Relaxed structures from a DFT study of the reaction Cl* + H* → HCl(g) (recombinative desorption) at the two atoms of one dimer (Si-Cl and Si-H) on otherwise clean Si0.75Ge0.25(001)-2×1, strained to the lattice of Si (−1.0%)

They can include metastable forms and reference structures, such as a clean host or a free molecule. Learned potentials proposed many of the starting structures, and made any amorphous part.

A slab (ClGe27H33Si85), relaxed in r2SCAN+rVV10 with the first 64 atoms held:
146
Lattice="15.3748 0 0 0 15.3748 0 0 0 25" pbc="T T F"
H 1.922 0.796 6.033
H 5.766 0.796 6.033
H 9.609 0.796 6.033
H 13.453 0.758 6
H 1.922 3.047 6.033
H 5.766 3.047 6.033
H 9.609 3.047 6.033
H 13.453 3.085 6
H 1.922 4.64 6.033
H 5.766 4.64 6.033
H 9.609 4.602 6
H 13.453 4.602 6
H 1.922 6.891 6.033
H 5.766 6.891 6.033
H 9.609 6.929 6
H 13.453 6.929 6
H 1.922 8.446 6
H 5.766 8.483 6.033
H 9.609 8.483 6.033
H 13.453 8.483 6.033
H 5.766 10.735 6.033
H 9.609 10.735 6.033
H 13.453 10.735 6.033
H 1.922 10.773 6
H 1.922 12.327 6.033
H 5.766 12.327 6.033
H 9.609 12.327 6.033
H 13.453 12.327 6.033
H 1.922 14.579 6.033
H 5.766 14.579 6.033
H 9.609 14.579 6.033
H 13.453 14.579 6.033
Si 1.922 1.922 7.009
Si 5.766 1.922 7.009
Si 9.609 1.922 7.009
Ge 13.453 1.922 7.009
Si 1.922 5.766 7.009
Si 5.766 5.766 7.009
Ge 9.609 5.766 7.009
Ge 13.453 5.766 7.009
Ge 1.922 9.609 7.009
Si 5.766 9.609 7.009
Si 9.609 9.609 7.009
Si 13.453 9.609 7.009
Si 1.922 13.453 7.009
Si 5.766 13.453 7.009
Si 9.609 13.453 7.009
Si 13.453 13.453 7.009
Si 0 1.922 8.391
Ge 3.844 1.922 8.391
Si 7.687 1.922 8.391
Si 11.531 1.922 8.391
Ge 0 5.766 8.391
Si 3.844 5.766 8.391
Si 7.687 5.766 8.391
Si 11.531 5.766 8.391
Si 0 9.609 8.391
Si 3.844 9.609 8.391
Si 7.687 9.609 8.391
Si 11.531 9.609 8.391
Ge 0 13.453 8.391
Ge 3.844 13.453 8.391
Si 7.687 13.453 8.391
Si 11.531 13.453 8.391
Si 7.65 3.846 9.741
Si 11.599 3.844 9.743
Si 7.699 11.529 9.741
Si 11.566 11.53 9.746
Si 7.631 0.002 9.762
Ge 11.545 -0.001 9.798
Si 15.323 0.025 9.78
Si 15.356 3.817 9.776
Si 3.882 3.866 9.766
Si 3.849 7.691 9.75
Ge 7.626 7.685 9.789
Ge 11.543 7.688 9.773
Si 15.354 7.715 9.766
Si 0.006 11.506 9.762
Si 3.881 11.51 9.758
Ge 3.856 15.37 9.85
Si 1.938 3.838 11.045
Si 1.95 11.522 11.042
Si 9.633 11.518 11.047
Ge 9.626 3.848 11.061
Si 1.91 7.697 11.051
Si 9.59 7.687 11.092
Si 1.854 15.371 11.107
Si 9.547 15.368 11.079
Si 5.779 3.843 11.185
Si 13.472 3.815 11.214
Si 5.699 7.687 11.216
Ge 13.481 11.532 11.232
Ge 5.8 11.56 11.216
Si 13.46 0.012 11.255
Ge 13.474 7.714 11.265
Si 5.785 15.352 11.266
Si 1.906 1.934 12.402
Si 9.61 1.9 12.425
Si 1.907 5.764 12.369
Si 9.662 5.789 12.42
Si 1.924 9.617 12.394
Si 9.661 9.605 12.39
Si 1.929 13.425 12.402
Si 9.599 13.437 12.382
Si 13.415 1.925 12.647
Ge 5.706 5.756 12.642
Si 13.506 13.481 12.648
Ge 5.729 1.939 12.663
Ge 13.457 5.722 12.697
Ge 5.741 9.591 12.677
Si 13.449 9.634 12.714
Si 5.793 13.467 12.694
Si 11.43 2.043 13.947
Si 3.692 2.081 13.944
Si 3.678 5.652 13.941
Ge 7.787 5.835 13.945
Si 0.137 5.872 13.94
Si 0.104 9.52 13.929
Si 7.822 9.589 13.895
Si 11.421 9.671 13.941
Si 3.759 13.321 13.915
Ge 11.471 13.37 13.937
Si 0.113 13.542 13.945
Ge 0.054 1.831 13.981
Ge 7.78 1.783 14.009
Si 11.411 5.707 13.969
Si 3.705 9.715 13.964
Si 7.816 13.548 13.953
Si 10.536 0.029 14.696
Si 1.02 3.866 14.718
Si 2.823 7.691 14.674
Si 0.985 11.53 14.696
Si 8.753 11.559 14.681
Ge 2.872 15.369 14.731
Ge 8.777 3.816 14.851
Si 10.918 7.699 15.132
Si 8.522 7.75 15.166
Si 3.241 3.863 15.445
Si 11.084 3.864 15.445
Si 0.607 7.701 15.387
Si 10.959 11.498 15.409
Ge 3.274 11.54 15.547
Si 0.583 15.331 15.453
Si 8.327 15.308 15.467
H 11.409 7.718 16.541
Cl 7.739 7.783 17.088

A slab (ClGe27H33Si85), relaxed in r2SCAN+rVV10 with the first 64 atoms held:
146
Lattice="15.3748 0 0 0 15.3748 0 0 0 25" pbc="T T F"
H 1.922 0.796 6.033
H 5.766 0.796 6.033
H 9.609 0.796 6.033
H 13.453 0.758 6
H 1.922 3.047 6.033
H 5.766 3.047 6.033
H 9.609 3.047 6.033
H 13.453 3.085 6
H 1.922 4.64 6.033
H 5.766 4.64 6.033
H 9.609 4.602 6
H 13.453 4.602 6
H 1.922 6.891 6.033
H 5.766 6.891 6.033
H 9.609 6.929 6
H 13.453 6.929 6
H 1.922 8.446 6
H 5.766 8.483 6.033
H 9.609 8.483 6.033
H 13.453 8.483 6.033
H 5.766 10.735 6.033
H 9.609 10.735 6.033
H 13.453 10.735 6.033
H 1.922 10.773 6
H 1.922 12.327 6.033
H 5.766 12.327 6.033
H 9.609 12.327 6.033
H 13.453 12.327 6.033
H 1.922 14.579 6.033
H 5.766 14.579 6.033
H 9.609 14.579 6.033
H 13.453 14.579 6.033
Si 1.922 1.922 7.009
Si 5.766 1.922 7.009
Si 9.609 1.922 7.009
Ge 13.453 1.922 7.009
Si 1.922 5.766 7.009
Si 5.766 5.766 7.009
Ge 9.609 5.766 7.009
Ge 13.453 5.766 7.009
Ge 1.922 9.609 7.009
Si 5.766 9.609 7.009
Si 9.609 9.609 7.009
Si 13.453 9.609 7.009
Si 1.922 13.453 7.009
Si 5.766 13.453 7.009
Si 9.609 13.453 7.009
Si 13.453 13.453 7.009
Si 0 1.922 8.391
Ge 3.844 1.922 8.391
Si 7.687 1.922 8.391
Si 11.531 1.922 8.391
Ge 0 5.766 8.391
Si 3.844 5.766 8.391
Si 7.687 5.766 8.391
Si 11.531 5.766 8.391
Si 0 9.609 8.391
Si 3.844 9.609 8.391
Si 7.687 9.609 8.391
Si 11.531 9.609 8.391
Ge 0 13.453 8.391
Ge 3.844 13.453 8.391
Si 7.687 13.453 8.391
Si 11.531 13.453 8.391
Si 7.607 3.848 9.742
Si 11.56 3.842 9.739
Si 7.657 11.528 9.745
Si 11.532 11.53 9.74
Si 7.676 0.002 9.763
Ge 11.587 0.001 9.796
Si 15.356 0.026 9.777
Si 15.325 3.815 9.773
Si 3.843 3.867 9.77
Si 0.025 7.714 9.765
Si 3.894 7.691 9.75
Ge 7.66 7.684 9.79
Ge 11.577 7.687 9.779
Si 3.843 11.509 9.763
Si 15.35 11.508 9.763
Ge 3.907 15.371 9.841
Si 1.964 7.696 11.05
Si 9.594 11.514 11.039
Si 1.908 0.009 11.081
Si 1.89 3.839 11.054
Ge 9.579 3.839 11.054
Si 9.63 7.68 11.1
Si 1.904 11.532 11.055
Si 9.604 15.373 11.083
Si 13.425 3.803 11.199
Si 5.726 3.855 11.193
Si 5.747 7.689 11.228
Ge 13.433 11.538 11.223
Ge 5.746 11.552 11.23
Si 13.506 0.008 11.257
Ge 13.526 7.714 11.26
Si 5.84 15.357 11.262
Si 1.907 1.925 12.4
Si 9.59 1.904 12.437
Si 1.912 5.767 12.378
Si 9.595 5.773 12.423
Si 1.926 9.615 12.396
Si 9.596 9.607 12.393
Si 9.588 13.432 12.372
Si 1.922 13.459 12.392
Si 13.407 1.923 12.643
Ge 5.727 1.939 12.654
Ge 13.486 5.712 12.674
Ge 5.739 5.762 12.665
Ge 5.777 9.589 12.706
Si 13.48 9.636 12.7
Si 5.782 13.473 12.689
Si 13.498 13.474 12.654
Si 3.692 1.83 13.945
Si 11.418 1.826 13.94
Si 11.432 5.781 13.919
Si 3.697 5.873 13.94
Si 11.441 9.571 13.899
Si 0.12 9.734 13.946
Si 0.111 13.333 13.932
Si 7.809 13.343 13.931
Si 3.744 13.596 13.912
Ge 11.455 13.564 13.94
Ge 0.046 2.026 13.967
Ge 7.755 2.047 14.04
Si 0.147 5.647 13.959
Ge 7.806 5.722 14
Si 3.715 9.463 13.954
Si 7.848 9.696 13.953
Si 10.508 3.812 14.739
Si 2.824 3.854 14.68
Si 0.993 7.695 14.674
Ge 2.875 11.539 14.745
Si 10.482 11.541 14.696
Si 0.98 15.35 14.7
Si 8.69 15.364 14.687
Si 8.392 7.741 15.132
Si 10.793 7.686 15.152
Si 10.91 0.029 15.425
Si 3.201 7.671 15.413
Si 0.573 11.54 15.437
Si 8.272 11.534 15.405
Ge 3.265 0.005 15.537
Si 0.623 3.868 15.463
Ge 8.262 3.884 15.671
H 11.36 7.7 16.529
Cl 7.674 7.762 17.082

A slab (Ge27H32Si85), relaxed in r2SCAN+rVV10 with the first 64 atoms held:
144
Lattice="15.3748 0 0 0 15.3748 0 0 0 25" pbc="T T F"
H 1.922 0.796 6.033
H 5.766 0.796 6.033
H 9.609 0.796 6.033
H 13.453 0.758 6
H 1.922 3.047 6.033
H 5.766 3.047 6.033
H 9.609 3.047 6.033
H 13.453 3.085 6
H 1.922 4.64 6.033
H 5.766 4.64 6.033
H 9.609 4.602 6
H 13.453 4.602 6
H 1.922 6.891 6.033
H 5.766 6.891 6.033
H 9.609 6.929 6
H 13.453 6.929 6
H 1.922 8.446 6
H 5.766 8.483 6.033
H 9.609 8.483 6.033
H 13.453 8.483 6.033
H 5.766 10.735 6.033
H 9.609 10.735 6.033
H 13.453 10.735 6.033
H 1.922 10.773 6
H 1.922 12.327 6.033
H 5.766 12.327 6.033
H 9.609 12.327 6.033
H 13.453 12.327 6.033
H 1.922 14.579 6.033
H 5.766 14.579 6.033
H 9.609 14.579 6.033
H 13.453 14.579 6.033
Si 1.922 1.922 7.009
Si 5.766 1.922 7.009
Si 9.609 1.922 7.009
Ge 13.453 1.922 7.009
Si 1.922 5.766 7.009
Si 5.766 5.766 7.009
Ge 9.609 5.766 7.009
Ge 13.453 5.766 7.009
Ge 1.922 9.609 7.009
Si 5.766 9.609 7.009
Si 9.609 9.609 7.009
Si 13.453 9.609 7.009
Si 1.922 13.453 7.009
Si 5.766 13.453 7.009
Si 9.609 13.453 7.009
Si 13.453 13.453 7.009
Si 0 1.922 8.391
Ge 3.844 1.922 8.391
Si 7.687 1.922 8.391
Si 11.531 1.922 8.391
Ge 0 5.766 8.391
Si 3.844 5.766 8.391
Si 7.687 5.766 8.391
Si 11.531 5.766 8.391
Si 0 9.609 8.391
Si 3.844 9.609 8.391
Si 7.687 9.609 8.391
Si 11.531 9.609 8.391
Ge 0 13.453 8.391
Ge 3.844 13.453 8.391
Si 7.687 13.453 8.391
Si 11.531 13.453 8.391
Si 7.601 3.847 9.736
Si 11.56 3.843 9.739
Si 7.65 11.529 9.739
Si 11.533 11.53 9.738
Si 7.675 0.002 9.76
Ge 11.588 0 9.795
Si 15.358 0.025 9.775
Si 15.32 3.817 9.776
Si 3.839 3.867 9.77
Si 0.025 7.715 9.765
Si 3.897 7.691 9.75
Ge 7.676 7.683 9.797
Ge 11.583 7.686 9.784
Si 3.839 11.509 9.764
Si 15.344 11.506 9.766
Ge 3.907 15.371 9.841
Ge 9.57 3.841 11.042
Si 1.967 7.699 11.047
Si 9.588 11.522 11.02
Si 1.909 0.011 11.08
Si 9.601 0 11.079
Si 1.887 3.84 11.055
Si 9.644 7.679 11.123
Si 1.9 11.533 11.057
Si 13.422 3.81 11.206
Si 5.725 3.851 11.192
Si 5.756 7.692 11.224
Ge 13.428 11.528 11.232
Ge 5.744 11.554 11.229
Si 13.509 0.007 11.252
Ge 13.533 7.712 11.268
Si 5.84 15.354 11.26
Si 1.908 1.926 12.4
Si 9.589 1.909 12.424
Si 1.913 5.77 12.376
Si 9.622 5.757 12.445
Si 1.926 9.615 12.397
Si 9.626 9.63 12.397
Si 9.587 13.432 12.361
Si 1.921 13.462 12.393
Si 13.411 1.92 12.636
Si 13.499 13.473 12.648
Ge 5.728 1.936 12.652
Ge 13.475 5.717 12.693
Ge 5.733 5.766 12.657
Ge 5.779 9.587 12.705
Si 13.465 9.628 12.719
Si 5.786 13.472 12.69
Si 3.695 1.826 13.945
Si 11.419 1.832 13.919
Si 3.695 5.873 13.939
Si 11.437 9.5 13.946
Si 0.119 9.729 13.948
Si 0.109 13.331 13.933
Si 7.814 13.33 13.927
Si 3.746 13.597 13.909
Ge 11.453 13.553 13.924
Ge 0.047 2.024 13.965
Ge 7.759 2.043 14.031
Si 0.149 5.649 13.96
Ge 7.782 5.676 14.03
Si 11.438 5.855 13.971
Si 3.717 9.463 13.955
Si 7.844 9.741 13.961
Si 10.568 3.844 14.73
Si 2.829 3.85 14.679
Si 1 7.694 14.678
Si 8.728 7.727 14.706
Ge 2.876 11.539 14.74
Si 10.525 11.508 14.694
Si 0.978 15.347 14.7
Si 8.694 15.357 14.671
Si 10.912 0.029 15.407
Si 3.21 7.67 15.417
Si 10.95 7.69 15.408
Si 0.576 11.537 15.435
Si 8.306 11.547 15.436
Ge 3.265 0.003 15.537
Si 0.63 3.868 15.46
Ge 8.309 3.851 15.686

A slab (Ge27H32Si85), relaxed in r2SCAN+rVV10 with the first 64 atoms held:
144
Lattice="15.3748 0 0 0 15.3748 0 0 0 25" pbc="T T F"
H 1.922 0.796 6.033
H 5.766 0.796 6.033
H 9.609 0.796 6.033
H 13.453 0.758 6
H 1.922 3.047 6.033
H 5.766 3.047 6.033
H 9.609 3.047 6.033
H 13.453 3.085 6
H 1.922 4.64 6.033
H 5.766 4.64 6.033
H 9.609 4.602 6
H 13.453 4.602 6
H 1.922 6.891 6.033
H 5.766 6.891 6.033
H 9.609 6.929 6
H 13.453 6.929 6
H 1.922 8.446 6
H 5.766 8.483 6.033
H 9.609 8.483 6.033
H 13.453 8.483 6.033
H 5.766 10.735 6.033
H 9.609 10.735 6.033
H 13.453 10.735 6.033
H 1.922 10.773 6
H 1.922 12.327 6.033
H 5.766 12.327 6.033
H 9.609 12.327 6.033
H 13.453 12.327 6.033
H 1.922 14.579 6.033
H 5.766 14.579 6.033
H 9.609 14.579 6.033
H 13.453 14.579 6.033
Si 1.922 1.922 7.009
Si 5.766 1.922 7.009
Si 9.609 1.922 7.009
Ge 13.453 1.922 7.009
Si 1.922 5.766 7.009
Si 5.766 5.766 7.009
Ge 9.609 5.766 7.009
Ge 13.453 5.766 7.009
Ge 1.922 9.609 7.009
Si 5.766 9.609 7.009
Si 9.609 9.609 7.009
Si 13.453 9.609 7.009
Si 1.922 13.453 7.009
Si 5.766 13.453 7.009
Si 9.609 13.453 7.009
Si 13.453 13.453 7.009
Si 0 1.922 8.391
Ge 3.844 1.922 8.391
Si 7.687 1.922 8.391
Si 11.531 1.922 8.391
Ge 0 5.766 8.391
Si 3.844 5.766 8.391
Si 7.687 5.766 8.391
Si 11.531 5.766 8.391
Si 0 9.609 8.391
Si 3.844 9.609 8.391
Si 7.687 9.609 8.391
Si 11.531 9.609 8.391
Ge 0 13.453 8.391
Ge 3.844 13.453 8.391
Si 7.687 13.453 8.391
Si 11.531 13.453 8.391
Si 7.649 3.847 9.74
Si 11.607 3.844 9.737
Si 7.698 11.529 9.737
Si 11.575 11.531 9.739
Si 7.631 0.002 9.761
Ge 11.548 -0.001 9.794
Si 15.322 0.025 9.78
Si 15.36 3.817 9.776
Si 3.887 3.868 9.769
Si 3.848 7.691 9.751
Ge 7.618 7.684 9.793
Ge 11.527 7.689 9.782
Si 15.351 7.715 9.766
Si 0.012 11.505 9.762
Si 3.889 11.507 9.762
Ge 3.855 15.369 9.848
Si 1.941 3.84 11.045
Ge 9.634 3.85 11.045
Si 1.907 7.696 11.049
Si 1.955 11.52 11.043
Si 9.639 11.532 11.026
Si 9.552 0 11.072
Si 9.573 7.695 11.113
Si 1.854 15.371 11.105
Si 5.783 3.848 11.194
Si 13.474 3.813 11.212
Si 5.692 7.688 11.226
Ge 5.808 11.548 11.227
Ge 13.486 11.533 11.229
Si 13.459 0.012 11.254
Ge 13.465 7.714 11.263
Si 5.783 15.35 11.261
Si 1.905 1.934 12.4
Si 9.611 1.908 12.412
Si 1.903 5.765 12.371
Si 9.628 5.779 12.434
Si 1.926 9.614 12.393
Si 9.626 9.636 12.396
Si 1.931 13.425 12.402
Si 9.602 13.442 12.367
Si 13.411 1.925 12.646
Si 13.504 13.478 12.646
Ge 5.729 1.934 12.658
Ge 13.457 5.724 12.695
Ge 5.715 5.759 12.661
Ge 5.765 9.582 12.703
Si 13.454 9.633 12.711
Si 5.793 13.466 12.688
Si 11.423 2.049 13.939
Si 3.692 2.076 13.941
Si 3.675 5.652 13.942
Si 0.135 5.874 13.946
Si 0.108 9.519 13.931
Si 11.429 9.723 13.942
Si 3.762 13.32 13.915
Ge 11.468 13.353 13.93
Si 0.112 13.543 13.943
Si 7.821 13.533 13.933
Ge 0.051 1.829 13.976
Ge 7.783 1.78 13.994
Si 11.42 5.644 13.983
Ge 7.784 5.908 13.994
Si 7.833 9.503 13.96
Si 3.709 9.708 13.962
Si 10.541 0.022 14.677
Si 1.014 3.863 14.72
Si 2.816 7.689 14.675
Si 10.562 7.693 14.687
Si 0.989 11.533 14.694
Si 8.709 11.519 14.674
Ge 2.867 15.365 14.728
Ge 8.717 3.841 14.85
Si 3.234 3.86 15.438
Si 0.602 7.702 15.394
Si 10.925 11.512 15.442
Si 8.338 15.298 15.448
Si 11.038 3.833 15.479
Si 8.36 7.748 15.462
Ge 3.277 11.536 15.543
Si 0.576 15.331 15.453
